Relaxed structures from a DFT study of an O vacancy near the interface of Si4O5N2 on Si(001)

They can include metastable forms and reference structures, such as a clean host or a free molecule. Learned potentials proposed many of the starting structures, and made any amorphous part.

A periodic cell (H6N22O53Si154, charge -2), relaxed in r2SCAN:
235
Lattice="11.5491 0 0 0 11.5491 0 -0.5436 -0.5228 28.8671" pbc="T T T"
O 10.916 7.297 0.179
Si 9.013 3.758 0.335
O 3.299 11.324 0.298
O 0.405 11.354 0.268
Si 10.31 11.428 0.502
O 5.113 6.024 0.588
Si 4.562 7.545 0.639
Si 4.94 11.265 0.627
Si 2.176 3.583 0.685
Si 5.195 3.301 0.838
Si 9.465 7.455 1.025
Si 2.267 7.601 1.014
Si 1.845 11.364 1.109
Si 9.521 1.81 1.75
O 5.563 8.084 1.802
Si 5.438 5.248 2.047
Si 1.784 5.54 2.029
Si 9.552 9.592 1.966
Si 5.479 1.464 2.125
Si 9.301 5.424 2.079
Si 1.828 1.835 2.228
Si 5.538 9.669 2.277
Si 1.811 9.437 2.373
Si 7.577 1.719 3.233
Si 11.332 5.523 3.342
Si 11.322 1.853 3.37
Si 7.38 5.594 3.379
Si 7.616 9.65 3.383
Si 3.625 5.571 3.516
Si 11.333 9.452 3.514
Si 3.687 1.729 3.62
Si 3.689 9.566 3.726
Si 7.475 3.646 4.715
Si 7.499 7.596 4.689
Si 7.581 -0.064 4.807
Si 11.352 3.697 4.822
Si 11.318 7.466 4.772
Si 11.351 11.45 4.773
Si 3.683 3.686 4.912
Si 3.684 7.52 4.878
Si 3.64 11.448 5.042
Si 9.396 3.697 6.141
Si 9.397 7.524 6.13
Si 9.47 -0.113 6.186
Si 1.718 3.681 6.214
Si 5.632 3.676 6.207
Si 1.703 7.52 6.162
Si 5.637 7.55 6.172
Si 1.661 11.426 6.24
Si 5.654 11.424 6.213
Si 5.633 5.623 7.541
Si 9.413 5.62 7.524
Si 1.695 9.46 7.516
Si 5.612 9.477 7.537
Si 9.436 9.472 7.495
Si 1.712 1.779 7.593
Si 5.616 1.768 7.582
Si 9.444 1.793 7.553
Si 1.727 5.62 7.559
Si 3.667 1.75 8.908
Si 7.529 1.757 8.931
Si 11.353 1.774 8.945
Si 3.682 5.63 8.905
Si 7.525 5.627 8.935
Si 11.344 5.624 8.917
Si 3.639 9.48 8.861
Si 7.533 9.487 8.901
Si 11.348 9.48 8.896
Si -0.185 -0.162 10.305
Si 3.649 -0.176 10.273
Si 7.516 -0.164 10.313
Si -0.176 3.69 10.289
Si 3.676 3.673 10.254
Si 7.515 3.679 10.267
Si -0.181 7.581 10.266
Si 3.653 7.585 10.256
Si 7.526 7.578 10.272
Si 9.432 3.639 11.609
Si 1.766 3.652 11.63
Si 5.591 3.682 11.618
Si 1.742 7.555 11.644
Si 9.457 7.605 11.619
Si 5.58 7.651 11.601
Si 1.754 -0.174 11.676
Si 5.556 -0.166 11.651
Si 9.448 -0.158 11.678
Si 9.478 5.612 12.834
Si 5.536 5.688 12.843
Si 5.556 1.754 13.007
Si 1.752 5.585 12.956
Si 1.745 1.749 13.056
Si 9.437 1.756 13.053
Si 1.798 9.458 13.066
Si 5.61 9.519 13.103
Si 9.442 9.49 13.072
Si 7.514 5.766 14.046
Si -0.216 5.438 14.249
Si 3.692 5.67 14.31
Si -0.188 1.707 14.441
Si 7.474 1.722 14.382
Si 3.675 1.81 14.437
Si -0.154 9.416 14.397
Si 3.705 9.454 14.524
Si 7.55 9.616 14.519
Si 7.325 3.854 15.295
Si -0.129 7.362 15.53
Si 7.524 7.538 15.595
Si 3.612 3.803 15.749
Si -0.192 -0.24 15.81
Si 3.737 -0.105 15.814
Si -0.262 3.614 15.834
Si 3.73 7.471 15.876
Si 7.624 -0.026 16.054
Si 9.07 3.853 16.75
Si 5.622 4.44 16.806
Si 9.484 7.081 16.774
Si 1.682 6.868 16.921
Si 1.746 0.174 17.019
Si 5.777 6.786 16.95
H 1.718 1.671 17.065
Si 1.701 4.373 17.058
Si 5.585 -0.051 17.305
N 9.284 5.423 17.423
Si 9.68 -0.044 17.477
O 8.312 2.76 17.802
O 1.367 7.83 18.235
O 5.368 10.105 18.222
N 5.659 1.33 18.442
O 6.038 3.943 18.362
N 9.774 7.628 18.425
O 6.282 6.971 18.518
O 9.48 10.235 18.483
O 10.239 1.105 18.555
Si 6.905 2.593 18.613
O 1.978 3.712 18.557
Si 9.701 6 18.951
Si 1.845 -0.062 19.35
Si 9.392 8.931 19.428
O 11.128 5.433 19.478
N 3.56 -0.113 19.628
O 3.415 8.657 19.575
Si 4.428 9.931 19.555
Si 1.805 8.363 19.684
Si 4.545 1.309 19.795
Si 7.14 7.055 19.888
Si 10.873 1.312 20.047
N 1.049 1.48 19.96
Si 1.925 3.033 20.027
N 7.804 8.658 20.026
N 1.185 9.981 20.048
O 7.404 2.313 20.124
N 8.488 5.918 20.136
N 3.488 2.518 20.573
O 1.357 7.095 20.69
O 7.561 -0.31 20.825
Si 0.447 5.693 20.828
O 10.375 9.02 20.778
O 5.41 9.696 20.821
O 10.621 -0.009 20.943
O 10.15 2.493 20.906
H 6.152 6.83 20.946
O 1.329 4.286 20.985
Si 7.014 9.735 21.074
Si 7.05 1.178 21.245
Si -0.089 10.183 21.185
N 5.369 1.147 21.356
Si 9.017 5.641 21.739
N 10.753 5.859 22.048
H 2.894 0.527 22.099
Si 3.88 1.61 22.075
O 8.627 4.15 22.235
Si 9.258 2.667 22.271
O 8.002 1.645 22.468
O 8.101 6.687 22.572
O 7.303 9.261 22.612
O 0.584 10.344 22.667
Si 7.224 7.807 23.325
O 5.641 7.4 23.382
O 3.956 2.055 23.643
O 10.188 2.454 23.568
Si 10.964 6.147 23.738
H 1.213 4.663 23.781
O 10.815 7.734 24.091
Si 1.044 10.875 24.157
N 0.855 5.431 24.335
O 2.546 -0.069 24.388
H 7.088 4.383 24.383
O 3.227 8.052 24.353
O 9.641 5.535 24.474
O 0.076 0.54 24.584
Si 4.717 7.5 24.71
Si 3.608 1.055 24.924
Si 10.533 1.667 24.935
N 7.836 7.765 24.923
N 0.895 9.476 25.126
N 7.126 4.964 25.208
Si 8.39 6.109 25.337
O 4.953 0.311 25.43
O 4.625 6.028 25.424
Si 10.918 8.759 25.352
O 9.801 9.922 25.418
O 9.255 0.935 25.609
Si 2.197 8.475 25.557
N 5.38 8.642 25.808
O -0.425 2.761 25.956
Si 1.332 5.516 26
Si 7.059 8.863 26.026
N 7.285 10.582 26.011
O 3.063 1.977 26.131
Si 5.759 5.147 26.223
O 1.789 7.054 26.224
Si 8.919 11.026 26.242
O 2.487 4.466 26.432
Si 5.956 -0.048 26.678
O 10.897 7.935 26.738
O 2.961 9.368 26.653
N 5.153 3.678 26.863
Si 3.448 3.293 27.043
N -0.041 5.238 27.02
N 8.872 6.211 26.954
Si 4.461 9.116 27.172
O 6.535 1.311 27.348
Si -0.503 3.598 27.342
Si 10.462 6.533 27.445
O 6.326 6.035 27.471
O 7.438 8.423 27.547
O 9.238 10.998 27.826
N 5.101 10.555 27.874
Si 6.238 2.794 28.036
O 9.581 3.479 28.001
Si 7.64 6.852 27.973
O 4.384 7.88 28.192
O 0.542 2.898 28.345
H 1.2 7.321 28.525
N 3.172 2.97 28.726

A periodic cell (H6N22O53Si154, charge -1, net moment 1 μB), relaxed in r2SCAN:
235
Lattice="11.5491 0 0 0 11.5491 0 -0.5436 -0.5228 28.8671" pbc="T T T"
O 10.918 7.294 0.18
Si 9.014 3.762 0.326
O 3.298 11.327 0.308
O 0.396 11.36 0.288
Si 10.301 11.425 0.501
O 5.114 6.024 0.593
Si 4.564 7.546 0.642
Si 4.94 11.263 0.624
Si 2.176 3.582 0.683
Si 5.194 3.302 0.84
Si 9.465 7.453 1.018
Si 2.266 7.602 1.011
Si 1.843 11.365 1.115
Si 9.513 1.812 1.751
O 5.554 8.079 1.82
Si 1.786 5.542 2.029
Si 9.551 9.587 1.966
Si 5.476 1.463 2.13
Si 5.436 5.25 2.051
Si 9.299 5.426 2.079
Si 1.828 1.837 2.233
Si 5.533 9.668 2.28
Si 1.81 9.436 2.373
Si 7.572 1.719 3.242
Si 11.333 5.523 3.343
Si 11.319 1.861 3.37
Si 7.38 5.593 3.382
Si 7.612 9.65 3.384
Si 3.624 5.573 3.519
Si 11.332 9.453 3.513
Si 3.685 1.728 3.626
Si 3.684 9.568 3.731
Si 7.477 3.646 4.718
Si 7.496 7.598 4.686
Si 7.575 -0.065 4.809
Si 11.352 3.7 4.825
Si 11.317 7.466 4.767
Si 11.345 11.453 4.767
Si 3.683 3.687 4.913
Si 3.683 7.521 4.878
Si 3.634 11.449 5.045
Si 9.397 3.698 6.144
Si 9.395 7.525 6.125
Si 9.467 -0.109 6.185
Si 1.718 3.682 6.215
Si 5.632 3.675 6.208
Si 1.701 7.52 6.159
Si 5.635 7.55 6.172
Si 1.652 11.433 6.238
Si 5.65 11.425 6.215
Si 5.635 5.624 7.543
Si 9.409 5.623 7.526
Si 1.688 9.464 7.512
Si 5.611 9.477 7.539
Si 9.434 9.473 7.495
Si 1.708 1.781 7.596
Si 5.615 1.767 7.584
Si 9.443 1.794 7.556
Si 1.727 5.622 7.561
Si 3.665 1.752 8.908
Si 7.527 1.758 8.934
Si 11.351 1.777 8.948
Si 3.682 5.631 8.904
Si 7.524 5.628 8.938
Si 11.342 5.627 8.916
Si 3.634 9.484 8.854
Si 7.531 9.487 8.9
Si 11.345 9.482 8.894
Si 3.65 7.59 10.249
Si -0.186 -0.163 10.304
Si 3.648 -0.174 10.269
Si 7.516 -0.163 10.312
Si -0.181 3.693 10.288
Si 3.675 3.675 10.252
Si 7.514 3.68 10.268
Si -0.182 7.583 10.265
Si 7.525 7.58 10.272
Si 9.43 3.642 11.611
Si 1.764 3.655 11.63
Si 5.59 3.684 11.62
Si 1.74 7.557 11.646
Si 9.456 7.605 11.621
Si 5.576 7.655 11.6
Si 1.754 -0.174 11.676
Si 5.555 -0.165 11.65
Si 9.447 -0.157 11.677
Si 9.475 5.613 12.836
Si 5.533 5.692 12.843
Si 5.556 1.755 13.007
Si 1.751 5.586 12.957
Si 1.743 1.751 13.054
Si 9.437 1.758 13.051
Si 1.797 9.46 13.07
Si 5.609 9.52 13.104
Si 9.442 9.492 13.071
Si 7.512 5.77 14.043
Si -0.218 5.437 14.246
Si 3.691 5.671 14.308
Si -0.189 1.706 14.438
Si 7.474 1.722 14.379
Si 3.672 1.809 14.433
Si -0.156 9.417 14.397
Si 3.707 9.455 14.523
Si 7.551 9.618 14.515
Si 7.326 3.855 15.29
Si -0.128 7.361 15.528
Si 7.526 7.542 15.595
Si 3.612 3.803 15.747
Si -0.189 -0.239 15.809
Si 3.736 -0.104 15.813
Si -0.264 3.611 15.832
Si 3.732 7.471 15.874
Si 7.623 -0.022 16.055
Si 9.069 3.854 16.749
Si 5.622 4.439 16.805
Si 9.486 7.079 16.777
Si 1.683 6.87 16.923
Si 1.747 0.173 17.02
Si 5.779 6.79 16.952
H 1.724 1.671 17.051
Si 1.702 4.368 17.061
Si 5.583 -0.049 17.307
N 9.287 5.422 17.42
Si 9.682 -0.046 17.481
O 8.31 2.755 17.79
O 1.367 7.83 18.232
O 5.366 10.103 18.213
N 5.657 1.332 18.438
O 6.042 3.943 18.356
N 9.776 7.626 18.423
O 6.283 6.968 18.516
O 9.478 10.23 18.474
O 10.241 1.105 18.551
Si 6.906 2.591 18.611
O 1.981 3.707 18.554
Si 9.703 5.999 18.952
Si 1.847 -0.062 19.353
Si 9.393 8.929 19.429
O 11.131 5.432 19.474
N 3.562 -0.113 19.622
O 3.417 8.656 19.565
Si 4.429 9.93 19.551
Si 1.807 8.363 19.684
Si 4.545 1.309 19.796
Si 7.14 7.053 19.89
Si 10.874 1.311 20.048
N 1.05 1.478 19.957
Si 1.926 3.031 20.029
N 7.804 8.656 20.024
N 1.187 9.98 20.046
O 7.409 2.31 20.118
N 8.489 5.916 20.134
N 3.489 2.517 20.573
O 1.358 7.093 20.686
O 7.563 -0.312 20.82
Si 0.448 5.692 20.827
O 10.377 9.018 20.773
O 5.412 9.696 20.815
O 10.621 -0.013 20.938
O 10.153 2.492 20.905
H 6.15 6.828 20.944
O 1.329 4.285 20.981
Si 7.015 9.734 21.073
Si 7.053 1.177 21.244
Si -0.087 10.181 21.185
N 5.372 1.148 21.352
Si 9.019 5.639 21.74
N 10.755 5.859 22.046
H 2.9 0.523 22.098
Si 3.884 1.609 22.076
O 8.628 4.149 22.234
Si 9.261 2.667 22.272
O 8.006 1.644 22.466
O 8.102 6.686 22.571
O 7.302 9.26 22.61
O 0.587 10.342 22.665
Si 7.225 7.806 23.324
O 5.642 7.398 23.384
O 3.959 2.053 23.645
O 10.19 2.456 23.569
Si 10.967 6.146 23.738
H 1.218 4.664 23.78
O 10.816 7.732 24.092
Si 1.046 10.874 24.157
N 0.858 5.429 24.335
O 2.549 -0.07 24.39
H 7.085 4.385 24.382
O 3.229 8.053 24.357
O 9.644 5.533 24.474
O 0.077 0.537 24.582
Si 4.718 7.498 24.711
Si 3.61 1.054 24.924
Si 10.536 1.666 24.933
N 7.837 7.763 24.923
N 0.897 9.476 25.128
N 7.128 4.961 25.211
Si 8.393 6.108 25.335
O 4.955 0.312 25.434
O 4.627 6.028 25.429
Si 10.92 8.758 25.353
O 9.802 9.92 25.422
O 9.257 0.936 25.612
Si 2.199 8.474 25.56
N 5.383 8.64 25.812
O -0.419 2.756 25.957
Si 1.335 5.516 25.998
Si 7.062 8.862 26.025
N 7.287 10.582 26.014
O 3.065 1.976 26.134
Si 5.761 5.147 26.224
O 1.79 7.053 26.228
Si 8.921 11.027 26.239
O 2.488 4.466 26.439
Si 5.958 -0.048 26.678
O 10.899 7.935 26.741
O 2.961 9.363 26.662
N 5.156 3.677 26.87
Si 3.45 3.292 27.042
N -0.038 5.237 27.021
N 8.874 6.209 26.955
Si 4.464 9.114 27.173
Si -0.5 3.598 27.337
O 6.535 1.309 27.358
Si 10.464 6.532 27.443
O 6.327 6.03 27.478
O 7.441 8.423 27.548
O 9.237 11 27.827
N 5.102 10.556 27.878
Si 6.236 2.792 28.036
O 9.583 3.48 27.999
Si 7.641 6.851 27.969
O 4.395 7.886 28.205
O 0.534 2.895 28.354
H 1.2 7.318 28.523
N 3.172 2.97 28.731

A periodic cell (H6N22O53Si154), relaxed in r2SCAN:
235
Lattice="11.5491 0 0 0 11.5491 0 -0.5436 -0.5228 28.8671" pbc="T T T"
O 3.133 11.254 0.105
O 10.904 7.252 0.192
Si 8.916 3.704 0.335
O 0.309 11.434 0.319
Si 4.78 11.481 0.283
Si 4.982 2.286 0.425
Si 10.212 11.419 0.498
Si 2.148 3.513 0.694
Si 4.686 7.439 0.691
O 5.262 5.904 0.901
Si 9.443 7.434 1.009
Si 2.358 7.54 1.032
Si 1.787 11.348 1.064
O 5.649 8.318 1.665
Si 9.492 1.84 1.784
Si 9.517 9.586 1.96
Si 9.258 5.424 2.1
Si 1.818 5.512 2.058
Si 5.506 9.901 2.171
Si 1.86 1.812 2.267
Si 1.804 9.423 2.323
Si 5.472 5.199 2.412
Si 5.55 2.786 2.552
Si 11.33 5.546 3.343
Si 11.331 1.901 3.379
Si 7.618 1.972 3.37
Si 7.568 9.793 3.359
Si 7.454 5.721 3.545
Si 11.328 9.485 3.488
Si 3.675 1.994 3.724
Si 3.558 5.662 3.66
Si 3.688 9.681 3.657
Si 7.503 7.765 4.726
Si 11.345 -0.054 4.751
Si 7.55 0.072 4.802
Si 11.315 7.516 4.762
Si 11.353 3.749 4.853
Si 7.571 3.806 4.903
Si 3.675 7.669 4.892
Si 3.692 0.027 4.981
Si 3.584 3.84 5.112
Si 9.409 7.634 6.147
Si 1.687 -0.014 6.187
Si 5.655 -0.041 6.228
Si 9.462 -0.016 6.173
Si 1.691 7.622 6.172
Si 5.63 7.645 6.191
Si 1.639 3.792 6.347
Si 5.626 3.765 6.275
Si 9.467 3.801 6.269
Si 1.692 9.576 7.502
Si 9.443 9.577 7.512
Si 1.697 1.834 7.627
Si 5.614 1.837 7.616
Si 9.462 1.851 7.602
Si 5.632 5.724 7.582
Si 9.432 5.748 7.587
Si 1.7 5.753 7.625
Si 5.612 9.562 7.558
Si 3.661 1.813 8.928
Si 3.675 5.711 8.932
Si 3.63 9.56 8.857
Si 7.534 9.557 8.913
Si 11.357 9.584 8.904
Si 7.531 1.816 8.957
Si 11.359 1.825 8.994
Si 7.526 5.707 8.967
Si 11.339 5.748 8.987
Si -0.179 -0.102 10.348
Si 3.647 -0.114 10.284
Si 7.519 -0.104 10.332
Si 3.671 3.74 10.263
Si 7.516 3.744 10.28
Si -0.178 3.766 10.301
Si -0.179 7.695 10.303
Si 3.646 7.67 10.262
Si 7.526 7.654 10.292
Si 1.765 3.711 11.645
Si 5.589 3.735 11.629
Si 9.431 3.696 11.621
Si 5.574 7.717 11.613
Si 9.452 7.674 11.645
Si 1.766 -0.126 11.704
Si 5.555 -0.118 11.664
Si 9.444 -0.11 11.701
Si 1.745 7.626 11.673
Si 5.53 5.744 12.846
Si 9.476 5.666 12.841
Si 5.557 1.801 13.014
Si 1.753 5.639 12.967
Si 1.746 1.801 13.065
Si 9.438 1.809 13.06
Si 1.805 9.511 13.101
Si 9.438 9.542 13.096
Si 5.609 9.567 13.119
Si 7.509 5.81 14.043
Si -0.218 5.473 14.245
Si 3.694 5.706 14.315
Si -0.187 1.734 14.439
Si 3.675 1.843 14.44
Si 7.474 1.754 14.381
Si -0.157 9.453 14.408
Si 3.713 9.486 14.54
Si 7.548 9.652 14.525
Si 7.324 3.887 15.283
Si -0.128 7.392 15.527
Si 7.522 7.573 15.601
Si 3.618 3.833 15.749
Si -0.193 -0.211 15.817
Si 3.734 -0.076 15.816
Si -0.262 3.636 15.822
Si 3.734 7.497 15.888
Si 7.622 0.005 16.053
Si 9.073 3.868 16.733
Si 5.63 4.451 16.816
Si 9.486 7.096 16.771
Si 1.679 6.885 16.923
Si 1.745 0.186 17.023
Si 5.779 6.804 16.957
H 1.728 1.683 17.055
Si 1.702 4.381 17.057
Si 5.586 -0.044 17.296
N 9.303 5.435 17.394
Si 9.671 -0.04 17.489
O 8.32 2.764 17.767
O 1.348 7.826 18.235
O 5.378 10.1 18.191
N 5.663 1.339 18.412
O 6.063 3.943 18.358
N 9.775 7.629 18.414
O 1.975 3.701 18.536
O 6.288 6.96 18.514
O 9.445 10.227 18.466
O 10.236 1.104 18.554
Si 6.925 2.583 18.603
Si 9.721 5.996 18.933
Si 1.852 -0.073 19.351
O 11.153 5.435 19.449
Si 9.377 8.922 19.424
O 3.417 8.646 19.528
Si 4.433 9.918 19.526
N 3.571 -0.122 19.589
Si 1.811 8.353 19.683
Si 4.554 1.303 19.766
N 1.056 1.466 19.947
Si 7.152 7.015 19.887
Si 10.881 1.297 20.05
Si 1.93 3.019 20.011
N 7.801 8.621 20.031
N 1.195 9.97 20.046
O 7.446 2.249 20.092
N 8.503 5.873 20.103
N 3.494 2.504 20.539
O 1.365 7.082 20.684
Si 0.46 5.674 20.816
O 10.373 8.999 20.754
O 5.399 9.67 20.797
O 7.562 -0.366 20.854
O 10.623 -0.033 20.924
O 10.175 2.47 20.923
H 6.158 6.768 20.933
O 1.341 4.269 20.963
Si 6.997 9.684 21.087
Si 7.063 1.138 21.235
Si -0.094 10.156 21.172
N 5.379 1.139 21.32
Si 9.031 5.577 21.707
H 2.906 0.488 22.041
Si 3.879 1.584 22.033
N 10.76 5.801 22.03
O 8.632 4.097 22.221
Si 9.272 2.62 22.287
O 8.01 1.605 22.461
O 8.119 6.626 22.526
O 7.243 9.168 22.617
O 0.546 10.281 22.661
O 5.642 7.222 23.346
Si 7.209 7.696 23.297
O 3.924 2.018 23.601
O 10.193 2.394 23.592
Si 10.952 6.032 23.734
H 1.159 4.494 23.777
O 10.822 7.607 24.129
Si 1.03 10.789 24.148
O 2.539 -0.161 24.316
N 0.822 5.273 24.327
O 3.216 7.878 24.309
H 7.074 4.264 24.406
O 9.624 5.414 24.455
O 0.082 0.46 24.61
Si 4.707 7.326 24.664
Si 3.602 0.96 24.835
Si 10.523 1.578 24.95
N 7.838 7.63 24.889
N 0.908 9.373 25.098
N 7.133 4.824 25.246
O 4.963 0.202 25.266
Si 8.387 5.99 25.331
O 4.622 5.871 25.419
Si 10.934 8.662 25.363
O 9.822 9.825 25.436
Si 2.189 8.329 25.506
O 9.234 0.827 25.579
N 5.379 8.471 25.747
N 7.29 10.425 25.908
O -0.463 2.644 26.024
Si 1.285 5.386 25.988
Si 7.051 8.719 25.97
O 3.076 1.843 26.08
Si 5.756 5.018 26.244
O 1.742 6.922 26.181
Si 8.898 10.923 26.211
Si 5.957 -0.196 26.499
O 2.434 4.337 26.455
O 2.962 9.174 26.627
O 10.911 7.873 26.772
N 5.114 3.558 26.887
Si 3.406 3.158 27.005
N -0.086 5.151 27.026
N 8.866 6.144 26.951
O 6.624 1.169 27.101
Si 4.468 8.912 27.117
Si 10.959 3.53 27.373
O 6.321 5.883 27.514
Si 10.452 6.472 27.454
O 7.383 8.319 27.517
N 5.063 10.424 27.7
O 9.149 10.939 27.82
Si 6.148 2.521 27.932
O 9.464 3.437 27.99
Si 7.619 6.761 27.96
O 4.386 7.654 28.133
O 0.394 2.883 28.475
H 1.304 7.208 28.528
N 3.082 2.733 28.663

A periodic cell (H6N22O53Si154), relaxed in r2SCAN:
235
Lattice="11.5491 0 0 0 11.5491 0 -0.5436 -0.5228 28.8671" pbc="T T T"
O 10.915 7.298 0.185
Si 9.009 3.773 0.323
O 3.293 11.337 0.322
O 0.384 11.372 0.311
Si 10.287 11.43 0.502
O 5.108 6.032 0.602
Si 4.56 7.555 0.649
Si 4.936 11.269 0.625
Si 2.17 3.589 0.683
Si 5.188 3.31 0.844
Si 9.461 7.459 1.015
Si 2.26 7.612 1.012
Si 1.837 11.374 1.124
Si 9.502 1.821 1.755
O 5.54 8.081 1.841
Si 1.781 5.552 2.03
Si 9.544 9.59 1.968
Si 5.467 1.471 2.136
Si 5.427 5.258 2.058
Si 9.291 5.436 2.084
Si 1.822 1.846 2.241
Si 5.522 9.674 2.286
Si 1.803 9.442 2.378
Si 7.563 1.725 3.253
Si 11.328 5.529 3.347
Si 11.311 1.875 3.374
Si 7.373 5.6 3.389
Si 7.604 9.657 3.388
Si 3.615 5.581 3.525
Si 11.324 9.461 3.514
Si 3.678 1.734 3.635
Si 3.674 9.577 3.738
Si 7.474 3.654 4.722
Si 7.486 7.605 4.687
Si 7.564 -0.06 4.813
Si 11.333 -0.086 4.764
Si 11.347 3.709 4.83
Si 11.311 7.474 4.766
Si 3.677 3.695 4.918
Si 3.676 7.529 4.881
Si 3.624 -0.093 5.052
Si 9.393 3.706 6.15
Si 9.387 7.533 6.124
Si 1.639 -0.103 6.239
Si 9.458 -0.099 6.186
Si 1.714 3.689 6.22
Si 5.626 3.679 6.211
Si 1.694 7.526 6.161
Si 5.628 7.557 6.175
Si 5.641 11.432 6.219
Si 5.632 5.632 7.548
Si 9.4 5.632 7.531
Si 1.675 9.475 7.511
Si 5.604 9.483 7.543
Si 9.427 9.481 7.498
Si 1.699 1.789 7.602
Si 5.609 1.773 7.589
Si 9.436 1.801 7.563
Si 1.721 5.631 7.566
Si 3.624 9.495 8.85
Si 3.659 1.76 8.911
Si 7.52 1.766 8.94
Si 3.677 5.637 8.905
Si 7.518 5.635 8.945
Si 11.335 5.636 8.919
Si 7.523 9.494 8.903
Si 11.337 9.489 8.897
Si 11.345 1.786 8.954
Si 3.643 7.601 10.244
Si -0.191 -0.157 10.306
Si 3.641 -0.167 10.269
Si 7.511 -0.156 10.314
Si -0.191 3.702 10.291
Si 3.668 3.683 10.254
Si 7.508 3.688 10.273
Si -0.19 7.591 10.267
Si 7.518 7.588 10.276
Si 1.757 3.664 11.632
Si 5.583 3.691 11.624
Si 9.423 3.65 11.616
Si 1.733 7.565 11.65
Si 9.449 7.611 11.626
Si 5.567 7.665 11.602
Si 1.75 -0.167 11.68
Si 5.549 -0.157 11.653
Si 9.442 -0.151 11.68
Si 9.468 5.619 12.842
Si 5.525 5.702 12.845
Si 5.551 1.762 13.011
Si 1.744 5.593 12.961
Si 1.735 1.759 13.055
Si 9.432 1.765 13.054
Si 1.792 9.467 13.077
Si 5.603 9.527 13.106
Si 9.438 9.499 13.074
Si 7.503 5.78 14.043
Si -0.225 5.443 14.249
Si 3.684 5.678 14.309
Si -0.194 1.712 14.439
Si 7.469 1.728 14.381
Si 3.664 1.816 14.434
Si -0.163 9.424 14.4
Si 3.703 9.463 14.526
Si 7.545 9.627 14.515
Si 7.321 3.863 15.289
Si -0.133 7.367 15.53
Si 7.522 7.551 15.596
Si 3.606 3.811 15.748
Si -0.191 -0.232 15.813
Si 3.73 -0.096 15.816
Si -0.27 3.616 15.835
Si 3.728 7.477 15.876
Si 7.616 -0.012 16.059
Si 9.062 3.861 16.751
Si 5.618 4.446 16.806
Si 9.482 7.085 16.783
Si 1.678 6.879 16.928
Si 1.743 0.179 17.026
H 1.725 1.677 17.04
Si 5.775 6.8 16.957
Si 1.697 4.372 17.068
Si 5.576 -0.04 17.312
N 9.283 5.428 17.421
Si 9.677 -0.04 17.487
O 8.302 2.758 17.782
O 1.363 7.838 18.233
O 5.358 10.109 18.208
N 5.651 1.341 18.437
O 6.039 3.951 18.353
N 9.771 7.632 18.423
O 10.238 1.112 18.549
O 6.282 6.973 18.515
O 9.47 10.232 18.47
Si 6.901 2.597 18.613
O 1.977 3.71 18.555
Si 9.699 6.005 18.956
Si 1.843 -0.055 19.361
Si 9.387 8.934 19.432
O 11.129 5.44 19.472
N 3.559 -0.106 19.62
O 3.413 8.662 19.561
Si 4.424 9.936 19.552
Si 1.804 8.37 19.688
Si 4.54 1.317 19.8
Si 7.136 7.059 19.895
N 1.046 1.485 19.957
Si 1.922 3.037 20.034
N 7.799 8.661 20.025
N 1.183 9.987 20.049
Si 10.869 1.317 20.05
O 7.407 2.315 20.116
N 8.485 5.922 20.136
N 3.485 2.523 20.575
O 1.354 7.1 20.685
O 7.559 -0.306 20.819
Si 0.444 5.698 20.829
O 10.374 9.024 20.773
O 5.408 9.702 20.813
O 10.615 -0.008 20.935
O 10.149 2.499 20.904
H 6.141 6.832 20.945
O 1.325 4.291 20.981
Si 7.011 9.741 21.076
Si 7.051 1.183 21.245
Si -0.092 10.187 21.189
N 5.37 1.156 21.353
Si 9.015 5.645 21.743
N 10.752 5.866 22.047
H 2.9 0.529 22.099
Si 3.882 1.616 22.081
O 8.625 4.155 22.236
Si 9.259 2.673 22.274
O 8.004 1.649 22.466
O 8.097 6.693 22.572
O 7.297 9.266 22.612
O 0.581 10.349 22.669
Si 7.221 7.813 23.327
O 5.638 7.404 23.388
O 3.957 2.059 23.649
O 10.189 2.461 23.57
Si 10.964 6.152 23.74
H 1.218 4.672 23.782
O 10.813 7.738 24.097
Si 1.043 10.879 24.16
N 0.854 5.435 24.339
O 2.546 -0.065 24.394
H 7.079 4.391 24.387
O 3.225 8.06 24.363
O 9.641 5.539 24.477
O 0.074 0.543 24.588
Si 4.713 7.505 24.714
Si 3.605 1.059 24.927
Si 10.533 1.671 24.935
N 7.833 7.769 24.927
N 0.894 9.482 25.133
N 7.126 4.965 25.218
Si 8.389 6.113 25.336
O 4.951 0.321 25.441
O 4.623 6.034 25.435
Si 10.917 8.764 25.356
O 9.797 9.925 25.427
O 9.253 0.944 25.616
Si 2.194 8.48 25.565
N 5.379 8.646 25.818
O -0.424 2.762 25.962
Si 1.332 5.523 26
Si 7.059 8.868 26.028
N 7.282 10.589 26.02
O 3.062 1.982 26.139
Si 5.758 5.154 26.227
O 1.787 7.059 26.235
Si 8.917 11.034 26.239
O 2.484 4.474 26.448
Si 5.955 -0.042 26.682
O 10.895 7.942 26.746
O 2.955 9.364 26.673
N 5.153 3.683 26.878
Si 3.445 3.298 27.044
N -0.041 5.243 27.026
N 8.87 6.214 26.958
Si 4.461 9.12 27.177
Si -0.504 3.605 27.338
O 6.531 1.314 27.371
Si 10.46 6.538 27.445
O 6.321 6.031 27.487
O 7.437 8.429 27.553
O 9.231 11.01 27.83
N 5.097 10.563 27.884
Si 6.229 2.799 28.037
O 9.58 3.491 28.005
Si 7.635 6.857 27.967
O 4.4 7.899 28.221
O 0.523 2.899 28.363
H 1.193 7.328 28.525
N 3.167 2.976 28.737
